Relaxed structures: Fm-3m BaF2(111) on P-3m1 Ge2Sb2Te5(0001)

7 cells of BaF2(111) on 7 of Ge2Sb2Te5(0001), with [1-32] along [5-4-10]; the film is strained by −2.5% and −2.5% in the plane and +2.3% along its normal. The learned potential PET-MAD placed the film on the substrate, for up to three pairs of terminations. DFT then relaxed up to 6 Å on each side of the interface, with the rest of the substrate held and the rest of the film rigid, and the same atoms of each slab alone.

The interface (42 Ba, 84 F, 28 Ge, 28 Sb and 70 Te atoms), relaxed in r2SCAN+rVV10:
252
Lattice="-2.1216 11.0243 0 -8.4865 -7.3495 0 0 0 69.12" pbc="T T F"
Te -8.483 -2.448 7.301
Te -4.24 -2.448 7.301
Te -6.362 1.227 7.301
Te -2.118 1.227 7.301
Te -8.483 4.902 7.301
Te -4.24 4.902 7.301
Te -2.118 8.577 7.301
Sb -8.481 -7.346 9.007
Sb -6.359 -3.671 9.007
Sb -8.481 0.004 9.007
Sb -4.238 0.004 9.007
Sb -6.359 3.679 9.007
Sb -2.116 3.679 9.007
Sb -4.238 7.353 9.007
Te -8.485 -4.897 11.022
Te -6.363 -1.223 11.022
Te -2.12 -1.223 11.022
Te -8.485 2.452 11.022
Te -4.241 2.452 11.022
Te -6.363 6.127 11.022
Te -2.12 6.127 11.022
Ge -8.486 -2.45 12.682
Ge -4.243 -2.45 12.682
Ge -6.365 1.225 12.682
Ge -2.122 1.225 12.682
Ge -8.486 4.9 12.682
Ge -4.243 4.9 12.682
Ge -2.122 8.575 12.682
Te -6.365 -3.675 14.401
Te -8.486 0 14.401
Te -4.243 0 14.401
Te 0 0 14.401
Te -6.365 3.675 14.401
Te -2.122 3.675 14.401
Te -4.243 7.349 14.401
Ge -8.486 -4.9 16.119
Ge -6.365 -1.225 16.119
Ge -2.122 -1.225 16.119
Ge -8.486 2.45 16.119
Ge -4.243 2.45 16.119
Ge -6.365 6.125 16.119
Ge -2.122 6.125 16.119
Te -8.486 -2.45 17.779
Te -4.243 -2.45 17.779
Te -6.365 1.225 17.779
Te -2.122 1.225 17.779
Te -8.486 4.9 17.779
Te -4.243 4.9 17.779
Te -2.122 8.575 17.779
Sb -6.365 -3.675 19.808
Sb -8.486 0 19.808
Sb -4.243 0 19.808
Sb 0 0 19.808
Sb -6.365 3.675 19.808
Sb -2.122 3.675 19.808
Sb -4.243 7.349 19.808
Te -8.486 -4.9 21.511
Te -6.365 -1.225 21.511
Te -2.122 -1.225 21.511
Te -8.486 2.45 21.511
Te -4.243 2.45 21.511
Te -6.365 6.125 21.511
Te -2.122 6.125 21.511
Te -8.486 -2.45 24.621
Te -4.243 -2.45 24.621
Te -6.365 1.225 24.621
Te -2.122 1.225 24.621
Te -8.486 4.9 24.621
Te -4.243 4.9 24.621
Te -2.122 8.575 24.621
Sb -6.365 -3.675 26.324
Sb -8.486 0 26.324
Sb -4.243 0 26.324
Sb 0 0 26.324
Sb -6.365 3.675 26.324
Sb -2.122 3.675 26.324
Sb -4.243 7.349 26.324
Te -8.486 -4.9 28.353
Te -6.365 -1.225 28.353
Te -2.122 -1.225 28.353
Te -8.486 2.45 28.353
Te -4.243 2.45 28.353
Te -6.365 6.125 28.353
Te -2.122 6.125 28.353
Ge -8.486 -2.45 30.012
Ge -4.243 -2.45 30.012
Ge -6.365 1.225 30.012
Ge -2.122 1.225 30.012
Ge -8.486 4.9 30.012
Ge -4.243 4.9 30.012
Ge -2.122 8.575 30.012
Te -6.365 -3.675 31.731
Te -8.486 0 31.731
Te -4.243 0 31.731
Te 0 0 31.731
Te -6.365 3.675 31.731
Te -2.122 3.675 31.731
Te -4.243 7.349 31.731
Ge -8.486 -4.9 33.45
Ge -6.365 -1.225 33.45
Ge -2.122 -1.225 33.45
Ge -8.486 2.45 33.45
Ge -4.243 2.45 33.45
Ge -6.365 6.125 33.45
Ge -2.122 6.125 33.45
Te -4.249 -2.454 35.135
Te -8.492 -2.445 35.117
Te -6.365 1.214 35.123
Te -2.116 1.227 35.108
Te -8.491 4.896 35.132
Te -4.255 4.895 35.097
Te -2.132 8.575 35.136
Sb -6.359 -3.683 37.116
Sb -8.486 -0.012 37.135
Sb -4.259 0.004 37.132
Sb -4.233 7.355 37.148
Sb -0.005 -0.004 37.151
Sb -6.366 3.683 37.161
Sb -2.124 3.664 37.186
Te -2.127 -1.25 38.84
Te -6.349 -1.21 38.824
Te -8.487 2.455 38.836
Te -6.391 6.117 38.843
Te -8.511 -4.884 38.858
Te -4.239 2.452 38.876
Te -2.12 6.12 38.864
F -7.328 -5.872 41.814
F -2.816 -0.067 41.82
F -10.078 0.965 41.795
F -6.146 2.538 41.794
F -2.195 4.105 41.787
F -5.508 6.757 41.846
F -6.755 -1.681 41.887
Ba -5.827 -3.947 42.719
Ba -9.182 -1.313 42.704
Ba -5.232 0.271 42.705
Ba -1.283 1.843 42.691
Ba -8.56 2.884 42.708
Ba -4.616 4.458 42.685
Ba -4.005 8.675 42.708
F -8.262 -3.593 43.668
F -4.313 -2.005 43.668
F -7.658 0.611 43.669
F -3.711 2.194 43.662
F -7.033 4.804 43.669
F -3.109 6.387 43.666
F -2.496 10.597 43.669
F -5.831 -3.939 45.366
F -9.17 -1.313 45.364
F -5.227 0.267 45.361
F -1.288 1.84 45.359
F -8.56 2.888 45.371
F -4.617 4.462 45.355
F -4.011 8.666 45.366
Ba -8.258 -3.587 46.336
Ba -4.316 -2.009 46.336
Ba -7.652 0.612 46.338
Ba -3.71 2.19 46.334
Ba -7.041 4.811 46.338
Ba -3.107 6.388 46.336
Ba -2.498 10.591 46.338
F -7.348 -5.861 47.287
F -6.741 -1.661 47.287
F -2.801 -0.086 47.287
F -10.075 0.964 47.287
F -6.135 2.539 47.287
F -2.195 4.114 47.287
F -5.529 6.738 47.287
F -8.258 -3.585 49.032
F -4.317 -2.01 49.032
F -7.651 0.615 49.032
F -3.711 2.19 49.032
F -7.045 4.815 49.032
F -3.105 6.39 49.032
F -2.499 10.589 49.032
Ba -7.348 -5.86 49.977
Ba -6.742 -1.66 49.977
Ba -2.802 -0.085 49.977
Ba -10.076 0.965 49.977
Ba -6.136 2.54 49.977
Ba -2.196 4.114 49.977
Ba -5.53 6.739 49.977
F -5.832 -3.936 50.923
F -9.166 -1.311 50.923
F -5.226 0.264 50.923
F -1.286 1.839 50.923
F -8.56 2.889 50.923
F -4.62 4.464 50.923
F -4.014 8.663 50.923
F -7.348 -5.86 52.667
F -6.742 -1.66 52.667
F -2.802 -0.085 52.667
F -10.076 0.965 52.667
F -6.136 2.54 52.667
F -2.196 4.115 52.667
F -5.53 6.739 52.667
Ba -5.833 -3.935 53.613
Ba -9.167 -1.31 53.613
Ba -5.226 0.265 53.613
Ba -1.286 1.839 53.613
Ba -8.56 2.889 53.613
Ba -4.62 4.464 53.613
Ba -4.014 8.664 53.613
F -8.257 -3.586 54.558
F -4.317 -2.011 54.558
F -7.651 0.614 54.558
F -3.711 2.189 54.558
F -7.045 4.814 54.558
F -3.104 6.388 54.558
F -2.498 10.588 54.558
F -5.833 -3.935 56.303
F -9.167 -1.31 56.303
F -5.227 0.265 56.303
F -1.286 1.84 56.303
F -8.561 2.89 56.303
F -4.62 4.465 56.303
F -4.014 8.664 56.303
Ba -8.258 -3.587 57.259
Ba -4.318 -2.012 57.259
Ba -7.652 0.612 57.259
Ba -3.712 2.187 57.259
Ba -7.046 4.812 57.259
Ba -3.106 6.387 57.259
Ba -2.499 10.587 57.259
F -7.348 -5.86 58.22
F -6.742 -1.66 58.22
F -2.802 -0.085 58.22
F -10.076 0.965 58.22
F -6.136 2.54 58.22
F -2.196 4.115 58.22
F -5.53 6.74 58.22
F -8.254 -3.588 59.927
F -4.314 -2.013 59.927
F -7.648 0.612 59.927
F -3.708 2.187 59.927
F -7.042 4.812 59.927
F -3.102 6.387 59.927
F -2.495 10.586 59.927
Ba -7.345 -5.864 60.891
Ba -6.739 -1.665 60.891
Ba -2.799 -0.09 60.891
Ba -10.073 0.96 60.891
Ba -6.133 2.535 60.891
Ba -2.193 4.11 60.891
Ba -5.527 6.735 60.891
F -5.829 -3.936 61.791
F -9.163 -1.312 61.791
F -5.223 0.263 61.791
F -1.283 1.838 61.791
F -8.557 2.888 61.791
F -4.617 4.463 61.791
F -4.011 8.663 61.791

The strained slab of Fm-3m BaF2(111) alone (42 Ba and 84 F atoms), relaxed in r2SCAN+rVV10:
126
Lattice="-2.1216 11.0243 0 -8.4865 -7.3495 0 0 0 33.6" pbc="T T F"
F -7.347 -5.864 6.807
F -6.742 -1.663 6.806
F -2.801 -0.089 6.805
F -10.076 0.961 6.805
F -6.136 2.538 6.805
F -2.195 4.111 6.808
F -5.53 6.735 6.809
Ba -5.835 -3.939 7.704
Ba -9.169 -1.314 7.705
Ba -5.229 0.261 7.703
Ba -1.289 1.836 7.705
Ba -8.564 2.885 7.702
Ba -4.622 4.461 7.707
Ba -4.017 8.66 7.705
F -8.256 -3.59 8.668
F -4.317 -2.013 8.669
F -7.652 0.611 8.667
F -3.712 2.185 8.668
F -7.044 4.812 8.672
F -3.104 6.385 8.669
F -2.499 10.585 8.668
F -5.832 -3.934 10.375
F -9.165 -1.31 10.374
F -5.226 0.264 10.374
F -1.286 1.839 10.375
F -8.56 2.89 10.375
F -4.618 4.464 10.376
F -4.014 8.664 10.375
Ba -8.257 -3.586 11.337
Ba -4.317 -2.011 11.336
Ba -7.651 0.615 11.335
Ba -3.711 2.188 11.338
Ba -7.046 4.813 11.335
Ba -3.105 6.388 11.337
Ba -2.499 10.588 11.336
F -7.347 -5.86 12.292
F -6.741 -1.66 12.292
F -2.801 -0.085 12.292
F -10.075 0.964 12.292
F -6.135 2.539 12.292
F -2.195 4.114 12.292
F -5.529 6.739 12.292
F -8.257 -3.584 14.036
F -4.317 -2.009 14.036
F -7.651 0.616 14.036
F -3.711 2.191 14.036
F -7.045 4.815 14.036
F -3.105 6.39 14.036
F -2.498 10.59 14.036
Ba -7.348 -5.859 14.982
Ba -6.742 -1.66 14.982
Ba -2.801 -0.085 14.982
Ba -10.076 0.965 14.982
Ba -6.136 2.54 14.982
Ba -2.195 4.115 14.982
Ba -5.529 6.74 14.982
F -5.832 -3.935 15.927
F -9.166 -1.31 15.927
F -5.226 0.264 15.927
F -1.286 1.839 15.927
F -8.56 2.889 15.927
F -4.62 4.464 15.927
F -4.013 8.664 15.927
F -7.348 -5.859 17.672
F -6.742 -1.659 17.672
F -2.802 -0.084 17.672
F -10.076 0.966 17.672
F -6.136 2.541 17.672
F -2.196 4.115 17.672
F -5.529 6.74 17.672
Ba -5.832 -3.934 18.617
Ba -9.166 -1.31 18.617
Ba -5.226 0.265 18.617
Ba -1.286 1.84 18.617
Ba -8.56 2.89 18.617
Ba -4.62 4.465 18.617
Ba -4.014 8.665 18.617
F -8.257 -3.585 19.563
F -4.316 -2.01 19.563
F -7.65 0.614 19.563
F -3.71 2.189 19.563
F -7.044 4.814 19.563
F -3.104 6.389 19.563
F -2.498 10.589 19.563
F -5.832 -3.934 21.307
F -9.166 -1.309 21.307
F -5.226 0.266 21.307
F -1.286 1.84 21.307
F -8.56 2.891 21.307
F -4.62 4.465 21.307
F -4.014 8.665 21.307
Ba -8.258 -3.586 22.263
Ba -4.318 -2.012 22.263
Ba -7.652 0.613 22.263
Ba -3.711 2.188 22.263
Ba -7.045 4.813 22.263
Ba -3.105 6.388 22.263
Ba -2.499 10.588 22.263
F -7.348 -5.859 23.225
F -6.742 -1.659 23.225
F -2.802 -0.084 23.225
F -10.076 0.966 23.225
F -6.136 2.541 23.225
F -2.195 4.115 23.225
F -5.529 6.74 23.225
F -8.254 -3.587 24.932
F -4.314 -2.012 24.932
F -7.648 0.613 24.932
F -3.708 2.188 24.932
F -7.042 4.813 24.932
F -3.101 6.388 24.932
F -2.495 10.587 24.932
Ba -7.345 -5.864 25.896
Ba -6.739 -1.664 25.896
Ba -2.799 -0.089 25.896
Ba -10.073 0.961 25.896
Ba -6.132 2.536 25.896
Ba -2.192 4.111 25.896
Ba -5.526 6.736 25.896
F -5.829 -3.936 26.795
F -9.163 -1.311 26.795
F -5.223 0.264 26.795
F -1.283 1.839 26.795
F -8.557 2.889 26.795
F -4.617 4.464 26.795
F -4.011 8.663 26.795
